Relaxed structures from a DFT study of interstitial Na at the antiphase boundary on (110) in GaSb (F-43m)

They can include metastable forms, forms that only their symmetry keeps from distorting, and reference structures, such as a clean host or a free molecule. Many lattices were held, and may come from another functional. Learned potentials proposed many of the starting structures, and made any amorphous part.

A periodic cell with the fault and a point defect at one site (64 Ga, 1 Na and 64 Sb atoms, charge +1), relaxed in r2SCAN:
129
Lattice="8.673 -6.1327 0 8.673 6.1327 0 0 0 34.7238" pbc="T T T"
Ga 6.505 -3.006 1.092
Ga 10.84 -3.006 1.091
Sb 4.335 -1.479 1.083
Sb 8.673 -1.477 1.078
Sb 13.01 -1.479 1.083
Ga 6.503 3.123 1.091
Ga 10.842 3.123 1.09
Sb 8.673 4.652 1.092
Sb 6.505 -4.546 3.248
Sb 10.842 -4.546 3.248
Ga 4.336 0.056 3.25
Ga 8.673 0.055 3.248
Ga 13.011 0.056 3.25
Sb 6.505 1.585 3.248
Sb 10.841 1.585 3.248
Ga 8.674 -6.075 3.256
Ga 6.506 -2.985 5.398
Ga 10.843 -2.985 5.397
Sb 4.338 -1.462 5.418
Sb 8.674 -1.462 5.417
Sb 13.011 -1.462 5.418
Ga 6.506 3.147 5.397
Ga 10.843 3.147 5.397
Sb 8.674 4.67 5.421
Sb 2.171 1.503 7.494
Sb 6.507 1.502 7.493
Sb 10.844 1.502 7.493
Sb 15.18 1.503 7.494
Ga 4.338 -0.046 7.679
Ga 8.676 -0.046 7.677
Ga 13.012 -0.046 7.679
Ga 8.676 6.087 7.679
Ga 4.338 -1.478 9.641
Ga 8.675 -1.478 9.64
Ga 13.012 -1.479 9.641
Ga 8.675 4.654 9.64
Sb 6.507 -3.026 9.825
Sb 10.843 -3.026 9.825
Sb 6.507 3.106 9.825
Sb 10.843 3.106 9.825
Sb 4.338 -0.062 11.9
Sb 8.675 -0.062 11.9
Sb 13.012 -0.062 11.9
Ga 2.17 1.462 11.923
Ga 6.507 1.461 11.922
Ga 10.843 1.461 11.922
Ga 15.18 1.462 11.923
Sb 8.675 6.071 11.898
Sb 6.506 -3.109 14.07
Sb 10.844 -3.109 14.07
Ga 4.338 -1.579 14.07
Ga 8.675 -1.581 14.069
Ga 13.012 -1.579 14.07
Sb 6.506 3.023 14.069
Sb 10.844 3.023 14.069
Ga 8.675 4.551 14.065
Sb 4.338 -0.044 16.236
Sb 8.675 -0.046 16.234
Sb 13.012 -0.044 16.235
Ga 2.171 1.485 16.229
Ga 6.508 1.483 16.227
Ga 10.842 1.483 16.227
Ga 15.179 1.485 16.229
Sb 8.675 6.09 16.227
Sb 6.506 -3.109 18.395
Sb 10.842 -3.11 18.395
Ga 4.336 -1.583 18.39
Ga 8.674 -1.58 18.393
Ga 13.013 -1.583 18.39
Sb 6.507 3.021 18.393
Sb 10.842 3.021 18.393
Ga 8.674 4.551 18.379
Ga 6.5 1.483 20.548
Ga 10.847 1.483 20.548
Sb 8.674 6.101 20.54
Sb 4.334 -0.045 20.558
Sb 8.674 -0.04 20.561
Sb 13.013 -0.045 20.558
Ga 2.174 1.494 20.556
Ga 15.173 1.493 20.556
Ga 8.673 4.464 22.613
Sb 6.505 -3.115 22.733
Sb 10.84 -3.116 22.734
Ga 4.333 -1.591 22.708
Ga 8.673 -1.591 22.707
Ga 13.011 -1.592 22.707
Sb 6.486 2.988 22.734
Sb 10.859 2.988 22.734
Sb 8.67 6.099 24.727
Sb 13.003 0.049 24.819
Sb 4.337 0.051 24.818
Sb 8.671 0.051 24.813
Ga 6.484 -4.522 24.986
Ga 10.852 -4.523 24.988
Ga 6.507 1.601 25.009
Ga 10.835 1.601 25.009
Ga 6.384 -3.028 26.99
Ga 10.947 -3.031 26.99
Ga 6.509 2.992 26.999
Ga 10.83 2.992 26.999
Na 8.656 -4.572 27.124
Sb 4.259 -1.502 27.187
Sb 8.668 -1.495 27.183
Sb 13.075 -1.506 27.186
Sb 8.67 4.547 27.184
Sb 6.477 -4.511 29.31
Sb 10.858 -4.511 29.309
Ga 4.346 0.085 29.333
Ga 8.669 0.095 29.327
Ga 12.991 0.083 29.332
Sb 6.503 1.618 29.284
Sb 10.836 1.618 29.284
Ga 8.669 -6.128 29.436
Ga 6.506 -2.999 31.494
Ga 10.834 -3 31.493
Sb 4.335 -1.474 31.475
Sb 8.67 -1.469 31.467
Sb 13.005 -1.475 31.475
Ga 6.479 3.101 31.482
Ga 10.862 3.102 31.482
Sb 8.671 4.602 31.544
Sb 6.501 -4.541 33.646
Sb 10.842 -4.541 33.646
Ga 8.672 0.058 33.644
Sb 6.499 1.583 33.648
Sb 10.844 1.583 33.648
Ga 8.672 -6.063 33.673
Ga 4.332 0.056 33.65
Ga 13.011 0.055 33.65
